Relaxed surfaces of Sc2SnO2 (I4/mmm)

Miller indices refer to the conventional cell with roughly a = 3.6 Å, c = 13.4 Å. A slab's termination, or an adsorbate's site, needn't be the most stable one. Unless it was free, the lattice is the bulk crystal's, which may come from another functional.

A (103) slab with N added as an adsorbate (NO12Sc12Sn6), relaxed in RPBE with the first 18 atoms held:
31
Lattice="7.2735 0 0 -1.8184 8.7057 0 0 0 21.9855" pbc="T T F"
O 1.818 2.572 6.01
O 5.455 2.572 6.01
Sc 0 3.341 6.68
Sc 3.637 3.341 6.68
Sc 1.818 0.71 7.018
Sc 5.455 0.71 7.018
Sn 1.818 6.154 7.092
Sn 5.455 6.154 7.092
O 0 1.466 7.541
O 3.637 1.466 7.541
O 1.818 0.369 9.023
O 5.455 0.369 9.023
Sc 0 1.188 9.669
Sc 3.637 1.188 9.669
Sn 1.818 4.148 9.743
Sn 5.455 4.148 9.743
Sc 0 7.108 9.817
Sc 3.637 7.108 9.817
O 1.801 7.921 10.474
O 5.485 7.971 10.497
O -0.013 6.412 11.754
O 3.669 6.897 12.068
Sn 5.279 2.322 12.238
Sc 1.616 7.483 12.52
Sc -1.56 7.55 12.552
Sn 2.173 2.102 12.83
Sc 3.702 5.104 12.929
Sc -0.025 4.813 12.956
N 1.871 0.067 13.074
O 1.776 5.605 13.551
O 5.543 5.7 13.636

A (103) slab with N added as an adsorbate (NO12Sc12Sn6), relaxed in RPBE with the first 18 atoms held:
31
Lattice="7.2735 0 0 -1.8184 8.7057 0 0 0 21.9855" pbc="T T F"
O 1.818 2.572 6.01
O 5.455 2.572 6.01
Sc 0 3.341 6.68
Sc 3.637 3.341 6.68
Sc 1.818 0.71 7.018
Sc 5.455 0.71 7.018
Sn 1.818 6.154 7.092
Sn 5.455 6.154 7.092
O 0 1.466 7.541
O 3.637 1.466 7.541
O 1.818 0.369 9.023
O 5.455 0.369 9.023
Sc 0 1.188 9.669
Sc 3.637 1.188 9.669
Sn 1.818 4.148 9.743
Sn 5.455 4.148 9.743
Sc 0 7.108 9.817
Sc 3.637 7.108 9.817
O 5.455 7.812 10.296
O 1.817 7.957 10.454
N -0.003 1.283 11.881
O -0.023 7.002 11.971
O 3.657 7.009 11.979
Sc 5.455 7.941 12.327
Sn 1.976 2.142 12.497
Sn 5.305 2.158 12.476
Sc 1.816 7.767 12.483
Sc -0.039 5.207 12.912
Sc 3.668 5.193 12.899
O 1.815 5.912 13.536
O 5.454 5.819 13.588
